Relaxed surfaces of RuSi (Pnma)

Miller indices refer to the conventional cell with roughly a = 5.6 Å, b = 3.0 Å, c = 6.5 Å. A slab's termination, or an adsorbate's site, needn't be the most stable one. Unless it was free, the lattice is the bulk crystal's, which may come from another functional.

A (101) slab (12 Ru and 12 Si atoms), relaxed in r2SCAN+rVV10:
24
Lattice="2.9523 0 0 0 8.5243 0 0 0 26.0505" pbc="T T F"
Si 0.738 7.443 7.342
Si 0.738 2.734 7.743
Ru 2.214 0.782 7.871
Ru 0.738 5.164 8.059
Ru 2.214 3.281 9.577
Ru 0.738 7.679 9.701
Si 2.214 5.709 9.862
Si 2.214 0.969 10.329
Si 0.738 2.845 11.47
Si 0.738 6.613 11.897
Ru 2.214 4.697 12.128
Ru 0.738 0.549 12.27
Ru 2.214 7.145 13.781
Ru 0.738 2.997 13.922
Si 2.214 1.081 14.154
Si 2.214 4.85 14.581
Si 0.738 6.725 15.722
Si 0.738 1.985 16.189
Ru 2.214 0.016 16.349
Ru 0.738 4.414 16.473
Ru 2.214 2.53 17.992
Ru 0.738 6.913 18.179
Si 2.214 4.961 18.307
Si 2.214 0.251 18.708

A (001) slab (8 Ru and 8 Si atoms), relaxed in r2SCAN+rVV10:
16
Lattice="2.9523 0 0 0 5.7268 0 0 0 26.3786" pbc="T T F"
Si 2.214 1.646 7.513
Ru 0.738 5.703 8.177
Ru 0.738 2.957 8.769
Si 2.214 4.657 9.754
Si 0.738 1.052 10.353
Ru 2.214 2.786 11.249
Ru 2.214 5.649 11.935
Si 0.738 3.915 12.86
Si 2.214 1.812 13.519
Ru 0.738 0.078 14.443
Ru 0.738 2.941 15.129
Si 2.214 4.675 16.025
Si 0.738 1.07 16.624
Ru 2.214 2.769 17.609
Ru 2.214 0.024 18.202
Si 0.738 4.08 18.865

A (111) slab (20 Ru and 20 Si atoms), relaxed in r2SCAN+rVV10 with the first 16 atoms held:
40
Lattice="6.443 0 0 1.3528 6.8377 0 0 0 25.7204" pbc="T T F"
Si 5.84 0.766 10.655
Ru 5.53 5.832 10.789
Si 3.295 4.803 10.912
Si 7.207 4.048 10.984
Ru 4.971 3.02 11.107
Si 3.309 1.248 11.241
Ru 1.073 1.886 12.056
Ru 1.632 5.959 12.262
Si 5.84 6.597 13.078
Ru 4.177 4.825 13.212
Si 1.942 3.796 13.335
Si 5.854 3.041 13.407
Ru 3.619 2.013 13.53
Si 1.956 0.241 13.664
Ru 6.164 0.879 14.48
Ru 6.722 4.952 14.686
Ru 3.688 3.913 7.448
Ru 2.953 1.185 7.571
Si 0.747 1.793 8.3
Si 4.682 5.83 8.393
Ru 5.515 0.025 8.453
Si 2.089 5.114 8.603
Ru 6.321 4.011 8.717
Si 4.686 2.255 8.772
Ru 2.435 2.896 9.658
Ru 1.648 0.131 9.862
Si 4.5 5.575 15.508
Ru 2.842 3.815 15.621
Si 0.616 2.786 15.72
Si 4.481 2.05 15.819
Ru 2.261 0.985 15.945
Si 1.974 6.053 16.044
Ru 6.164 6.763 16.924
Ru 5.361 3.933 17.153
Si 3.174 4.52 17.94
Si 5.759 1.756 18.032
Ru 1.479 2.749 17.954
Si 3.03 0.9 18.184
Si 7.189 4.976 18.171
Ru 2.265 6.769 18.299

A (212) slab (24 Ru and 24 Si atoms), relaxed in r2SCAN+rVV10:
48
Lattice="8.2256 0 0 -3.987 7.5344 0 0 0 24.7269" pbc="T T F"
Ru 3.936 3.276 7.643
Si -2.299 4.903 7.661
Ru -0.335 3.641 7.949
Si -0.345 1.374 8.192
Ru 0.402 6.22 8.422
Si 1.949 4.25 8.466
Ru 4.615 6.672 8.637
Si 3.963 1.091 8.712
Si 6.213 0.025 9.051
Ru 1.731 1.924 9.173
Ru 5.822 2.382 9.531
Si 4.376 4.463 9.506
Ru -1.539 5.108 10.001
Si -0.151 3.087 10.272
Ru 2.538 5.67 10.398
Si -2.204 7.381 10.51
Si 0.254 6.565 10.724
Ru 7.757 0.746 10.886
Si 2.318 3.33 11.044
Ru 3.627 1.288 11.285
Ru 4.588 3.969 11.76
Si 5.913 1.935 11.944
Ru 0.47 4.542 12.08
Si 3.931 6.276 12.331
Si -1.812 5.428 12.396
Ru 1.649 7.162 12.647
Si 0.194 2.235 12.783
Ru 1.518 0.201 12.967
Ru 2.48 2.882 13.442
Si 3.788 0.84 13.683
Ru -1.651 3.424 13.841
Si 1.865 5.139 14.003
Si 4.323 4.323 14.217
Ru -0.419 6.035 14.329
Si 6.257 1.083 14.455
Ru 3.658 6.596 14.726
Ru 0.284 1.788 15.195
Si -2.257 7.241 15.221
Ru 4.375 2.246 15.554
Si -0.106 4.145 15.676
Si 2.144 3.079 16.014
Ru -2.496 5.033 16.09
Ru 1.717 5.484 16.305
Si 0.17 7.454 16.261
Si 6.451 2.796 16.535
Ru 6.441 0.529 16.778
Ru 2.17 0.893 17.084
Si 4.419 6.801 17.066

A (211) slab (24 Ru and 24 Si atoms), relaxed in r2SCAN+rVV10:
48
Lattice="6.9703 0 0 -2.501 7.8362 0 0 0 25.493" pbc="T T F"
Si 5.386 1.238 7.359
Si 1.916 0.607 7.78
Ru 4.341 7.175 7.761
Ru 2.058 3.119 7.894
Ru -0.909 3.423 8.004
Si -0.567 5.891 8.01
Ru 1.473 7.25 8.061
Si 2.921 5.288 8.476
Si 4.069 3.05 9.154
Ru 5.552 1.118 9.717
Si 0.598 2.522 9.667
Ru 0.803 4.943 9.745
Ru 4.924 5.238 9.873
Si -1.863 7.685 9.94
Ru 2.665 1.232 9.975
Si 1.615 7.127 10.449
Si 2.86 4.888 11.109
Ru 4.297 2.958 11.618
Si -0.624 4.315 11.643
Ru -0.435 6.767 11.701
Ru 3.655 7.067 11.825
Si 6.372 1.703 11.913
Ru 1.44 3.061 11.926
Si 2.865 1.121 12.426
Si 1.604 6.715 13.067
Ru 3.029 4.775 13.567
Si -1.902 6.134 13.58
Ru 0.815 0.769 13.668
Ru 4.904 1.069 13.792
Si 5.093 3.521 13.85
Ru 0.172 4.878 13.875
Si 1.609 2.948 14.384
Si 2.854 0.709 15.044
Ru 1.804 6.605 15.518
Si 6.332 0.152 15.553
Ru -0.455 2.598 15.62
Ru 3.666 2.893 15.748
Si 3.871 5.314 15.826
Ru -1.082 6.718 15.776
Si 0.4 4.786 16.339
Si 1.548 2.548 17.017
Ru 2.997 0.586 17.432
Si 5.036 1.945 17.483
Ru 5.378 4.413 17.489
Ru 2.411 4.718 17.599
Ru 0.129 0.662 17.732
Si 2.554 7.229 17.713
Si -0.917 6.598 18.134

A (301) slab (24 Ru and 24 Si atoms), relaxed in r2SCAN+rVV10:
48
Lattice="2.9523 0 0 0 19.7891 0 0 0 24.3989" pbc="T T F"
Ru 2.214 1.122 7.409
Ru 0.738 10.949 7.576
Si 2.214 16.858 7.561
Si 0.738 13.32 7.664
Si 2.214 6.362 7.763
Si 0.738 2.915 7.874
Ru 2.214 8.707 7.944
Ru 0.738 18.645 8.033
Ru 2.214 14.855 8.83
Ru 0.738 5.018 9.012
Si 2.214 10.786 9.39
Si 2.214 0.245 9.54
Si 0.738 7.549 9.467
Si 0.738 16.68 9.629
Ru 2.214 2.656 9.828
Ru 0.738 12.623 9.96
Ru 2.214 8.916 10.869
Ru 0.738 18.79 10.926
Si 2.214 4.706 11.076
Si 0.738 1.462 11.33
Si 2.214 13.968 11.301
Si 0.738 10.729 11.543
Ru 2.214 16.356 11.511
Ru 0.738 6.519 11.646
Ru 2.214 2.839 12.753
Ru 0.738 12.791 12.888
Si 2.214 18.418 12.856
Si 2.214 7.896 13.069
Si 0.738 15.179 13.098
Si 0.738 4.652 13.323
Ru 0.738 0.442 13.53
Ru 2.214 10.357 13.473
Ru 2.214 16.524 14.439
Ru 0.738 6.702 14.571
Si 2.214 12.468 14.77
Si 2.214 1.81 14.931
Si 0.738 9.113 14.859
Si 0.738 18.362 15.009
Ru 2.214 4.34 15.387
Ru 0.738 14.293 15.569
Ru 2.214 10.502 16.366
Ru 0.738 0.651 16.455
Si 2.214 6.444 16.525
Si 0.738 2.997 16.636
Si 2.214 15.828 16.734
Si 0.738 12.29 16.838
Ru 2.214 18.198 16.823
Ru 0.738 8.237 16.99

A (111) slab (20 Ru and 20 Si atoms), relaxed in r2SCAN+rVV10:
40
Lattice="6.443 0 0 1.3528 6.8377 0 0 0 26.33" pbc="T T F"
Ru 1.61 5.94 7.381
Si 5.838 6.631 8.087
Ru 4.246 4.842 8.239
Si 2.055 3.862 8.285
Si 1.92 0.325 8.485
Ru 3.604 2.03 8.531
Si 5.809 3.068 8.518
Ru 6.14 0.887 9.439
Ru 6.763 4.92 9.643
Si 4.507 5.61 10.439
Ru 2.841 3.832 10.591
Si 0.603 2.785 10.729
Si 4.478 2.032 10.787
Ru 2.247 0.993 10.877
Si 1.968 6.073 11.043
Ru 6.169 6.71 11.841
Ru 5.36 3.942 12.066
Si 3.131 4.589 12.884
Ru 1.474 2.808 13.005
Si 5.683 1.788 13.142
Si 3.145 1.021 13.188
Ru 0.911 0.001 13.325
Si 7.049 5.058 13.446
Ru 4.821 5.705 14.264
Ru 4.012 2.937 14.489
Si 1.769 3.574 15.287
Si 4.349 0.777 15.543
Ru 6.58 1.816 15.453
Si 1.781 0.024 15.601
Ru 7.339 5.815 15.739
Si 5.673 4.037 15.891
Ru 3.418 4.727 16.687
Ru 2.687 1.922 16.891
Ru 5.224 0.779 17.799
Si 6.907 2.485 17.845
Si 4.371 6.579 17.812
Si 1.683 5.785 18.045
Ru 5.934 4.805 18.091
Si 4.343 3.016 18.243
Ru 2.127 3.707 18.949

A (210) slab (20 Ru and 20 Si atoms), relaxed in r2SCAN+rVV10:
40
Lattice="6.3141 0 0 0 8.2256 0 0 0 24.2275" pbc="T T F"
Si 3.489 1.703 7.367
Si 5.982 5.816 7.367
Ru 5.033 3.521 7.583
Ru 4.438 7.634 7.583
Ru 1.929 0.432 8.604
Ru 1.229 4.545 8.604
Si 0.327 2.212 8.717
Si 2.83 6.325 8.717
Si 3.466 3.796 9.267
Si 6.005 7.909 9.267
Ru 4.394 1.501 9.557
Ru 5.077 5.614 9.557
Ru 1.935 2.479 10.615
Ru 1.223 6.592 10.615
Si 2.804 0.186 10.837
Si 0.353 4.298 10.837
Si 6.003 1.805 11.321
Si 3.469 5.918 11.321
Ru 4.394 3.628 11.551
Ru 5.077 7.741 11.551
Ru 1.237 0.485 12.676
Ru 1.92 4.598 12.676
Si 2.846 2.308 12.906
Si 0.311 6.421 12.906
Si 5.961 3.927 13.39
Si 3.51 8.04 13.39
Ru 5.092 1.633 13.612
Ru 4.38 5.746 13.612
Ru 1.237 2.612 14.671
Ru 1.92 6.725 14.671
Si 0.309 0.317 14.96
Si 2.848 4.43 14.96
Si 3.484 1.9 15.51
Si 5.987 6.013 15.51
Ru 5.086 3.681 15.624
Ru 4.386 7.794 15.624
Ru 1.876 0.591 16.645
Ru 1.281 4.704 16.645
Si 0.332 2.41 16.861
Si 2.825 6.523 16.861

A (311) slab (28 Ru and 28 Si atoms), relaxed in r2SCAN+rVV10:
56
Lattice="6.9703 0 0 3.2187 9.8574 0 0 0 25.764" pbc="T T F"
Si 5.406 0.154 7.376
Ru 6.132 2.417 7.723
Si 5.132 9.32 7.947
Ru 3.098 8.229 8.136
Ru 7.195 8.334 8.391
Si 5.137 6.901 8.621
Si 4.096 2.274 8.818
Ru 4.978 4.491 9.043
Ru 7.648 4.336 9.059
Si 8.652 6.501 9.186
Si 0.622 1.812 9.424
Ru 5.55 0.459 9.728
Ru 2.667 0.7 9.839
Si 2.86 4.46 10.244
Si 3.853 9.134 10.183
Ru 6.527 6.41 10.521
Ru 3.678 6.72 10.583
Si 7.327 8.684 10.768
Si 6.305 4.03 10.994
Ru 4.289 2.671 11.219
Ru 1.421 2.86 11.422
Si 6.364 1.49 11.741
Si 8.576 6.63 11.865
Ru 5.283 8.62 12.05
Ru 9.366 8.893 12.153
Si 2.866 1.039 12.327
Si 5.09 6.194 12.489
Ru 3.038 4.84 12.721
Ru 7.151 5.018 13.043
Si 5.099 3.663 13.275
Si 7.323 8.819 13.437
Ru 0.823 0.965 13.611
Ru 4.906 1.238 13.714
Si 1.613 3.227 13.899
Si 3.825 8.367 14.023
Ru 8.768 6.998 14.342
Ru 5.9 7.186 14.545
Si 3.884 5.827 14.77
Si 2.862 1.174 14.996
Ru 6.511 3.137 15.181
Ru 3.662 3.447 15.243
Si 7.329 5.397 15.52
Si 6.336 0.723 15.581
Ru 7.522 9.158 15.925
Ru 4.639 9.398 16.036
Si 9.567 8.045 16.34
Si 1.537 3.356 16.578
Ru 5.211 5.366 16.721
Ru 2.54 5.521 16.705
Si 6.093 7.584 16.947
Si 5.052 2.956 17.143
Ru 2.994 1.523 17.373
Ru 7.091 1.628 17.628
Si 5.057 0.537 17.817
Ru 4.057 7.44 18.041
Si 4.783 9.703 18.388

A (203) slab (28 Ru and 28 Si atoms), relaxed in r2SCAN+rVV10:
56
Lattice="2.9523 0 0 0 21.3222 0 0 0 26.2119" pbc="T T F"
Ru 2.214 7.072 7.515
Si 0.738 19.062 7.541
Si 0.738 15.31 7.669
Ru 2.214 17.24 7.835
Ru 0.738 3.059 8.318
Si 2.214 5.003 8.547
Ru 0.738 13.283 8.839
Si 2.214 1.261 8.861
Si 0.738 10.877 8.936
Ru 2.214 20.176 8.959
Si 0.738 7.05 9.287
Ru 2.214 9.047 9.411
Ru 0.738 16.075 9.939
Si 2.214 17.984 10.19
Ru 0.738 4.959 10.504
Si 2.214 14.175 10.489
Si 0.738 2.509 10.643
Ru 2.214 11.724 10.67
Si 0.738 20.066 10.909
Ru 2.214 0.673 11.238
Ru 0.738 7.68 11.575
Si 2.214 9.603 11.844
Ru 0.738 17.961 12.147
Si 2.214 5.846 12.235
Si 0.738 15.467 12.304
Ru 2.214 3.39 12.392
Si 0.738 11.686 12.605
Ru 2.214 13.632 12.891
Ru 0.738 20.659 13.321
Si 2.214 1.282 13.606
Ru 0.738 9.578 13.82
Si 2.214 18.823 13.908
Si 0.738 7.122 13.977
Ru 2.214 16.33 14.065
Si 0.738 3.365 14.368
Ru 2.214 5.288 14.637
Ru 0.738 12.296 14.974
Si 2.214 14.225 15.303
Ru 0.738 1.244 15.542
Si 2.214 10.46 15.569
Ru 2.214 8.009 15.708
Si 0.738 20.116 15.722
Si 0.738 16.307 16.022
Ru 2.214 18.216 16.273
Ru 0.738 3.922 16.801
Si 2.214 5.918 16.925
Si 2.214 2.092 17.276
Ru 0.738 14.115 17.253
Si 0.738 11.708 17.351
Ru 2.214 21.008 17.373
Si 0.738 7.966 17.665
Ru 2.214 9.909 17.894
Ru 0.738 17.051 18.377
Si 2.214 18.981 18.543
Ru 0.738 5.896 18.697
Si 2.214 15.228 18.671
